Relaxed surfaces of TiSn2O6 (P42/mnm)

Miller indices refer to the conventional cell with roughly a = 4.7 Å, c = 9.4 Å. A slab's termination, or an adsorbate's site, needn't be the most stable one. Unless it was free, the lattice is the bulk crystal's, which may come from another functional.

A (110) slab (72 O, 24 Sn and 12 Ti atoms), relaxed in r2SCAN with the first 36 atoms held:
108
Lattice="6.6523 0 0 0 9.3833 0 0 0 34.0303" pbc="T T F"
O 0 0 14.002
O 0 3.186 14.081
O 0 6.197 14.081
Ti 3.326 0 15.352
O 2.055 1.506 15.352
O 4.598 1.506 15.352
Sn 0 1.56 15.352
Sn 3.326 3.132 15.352
Ti 0 4.692 15.352
O 1.976 4.692 15.352
O 4.676 4.692 15.352
Sn 3.326 6.251 15.352
Sn 0 7.824 15.352
O 2.055 7.878 15.352
O 4.598 7.878 15.352
O 0 3.186 16.624
O 0 6.197 16.624
O 0 0 16.702
O 3.326 0 17.329
O 3.326 3.186 17.407
O 3.326 6.197 17.407
Ti 0 0 18.678
O 1.272 1.506 18.678
O 5.381 1.506 18.678
Sn 3.326 1.56 18.678
Sn 0 3.132 18.678
O 1.35 4.692 18.678
Ti 3.326 4.692 18.678
O 5.303 4.692 18.678
Sn 0 6.251 18.678
Sn 3.326 7.824 18.678
O 1.272 7.878 18.678
O 5.381 7.878 18.678
O 3.326 3.186 19.95
O 3.326 6.197 19.95
O 3.326 0 20.028
O 0 0 7.374
O 0 3.212 7.38
O 0 6.171 7.38
Ti 0 4.692 8.376
O 2.056 4.692 8.501
O 4.597 4.692 8.501
O 2.111 1.502 8.565
O 4.541 1.502 8.565
Sn 0 1.57 8.564
Sn 0 7.813 8.564
O 2.111 7.881 8.565
O 4.541 7.881 8.565
Sn 3.326 3.127 8.8
Sn 3.326 6.256 8.8
Ti 3.326 0 8.887
O 0 3.127 9.938
O 0 6.256 9.938
O 0 0 10.069
O 3.326 0 10.691
O 3.326 3.173 10.787
O 3.326 6.21 10.787
Ti 0 0 11.958
O 1.293 1.503 12.037
O 5.359 1.503 12.037
Sn 0 3.127 11.963
O 1.364 4.692 12.016
O 5.288 4.692 12.016
Sn 0 6.256 11.963
O 1.293 7.881 12.037
O 5.359 7.881 12.037
Sn 3.326 1.578 12.099
Ti 3.326 4.692 12.083
Sn 3.326 7.805 12.099
O 3.326 3.205 13.317
O 3.326 6.178 13.317
O 3.326 0 13.377
O 0 0 20.653
O 0 3.205 20.714
O 0 6.178 20.714
Sn 0 1.578 21.931
Ti 0 4.692 21.947
Sn 0 7.805 21.931
O 2.033 1.503 21.994
O 4.62 1.503 21.994
O 1.962 4.692 22.014
O 4.69 4.692 22.014
O 2.033 7.881 21.994
O 4.62 7.881 21.994
Ti 3.326 0 22.072
Sn 3.326 3.127 22.067
Sn 3.326 6.256 22.067
O 0 3.173 23.243
O 0 6.21 23.243
O 0 0 23.339
O 3.326 0 23.961
O 3.326 3.127 24.092
O 3.326 6.256 24.092
Ti 0 0 25.143
Sn 0 3.127 25.23
Sn 0 6.256 25.23
O 1.215 1.502 25.465
O 5.437 1.502 25.465
Sn 3.326 1.57 25.467
O 1.27 4.692 25.53
O 5.382 4.692 25.53
Sn 3.326 7.813 25.467
O 1.215 7.881 25.465
O 5.437 7.881 25.465
Ti 3.326 4.692 25.655
O 3.326 3.212 26.65
O 3.326 6.171 26.65
O 3.326 0 26.656
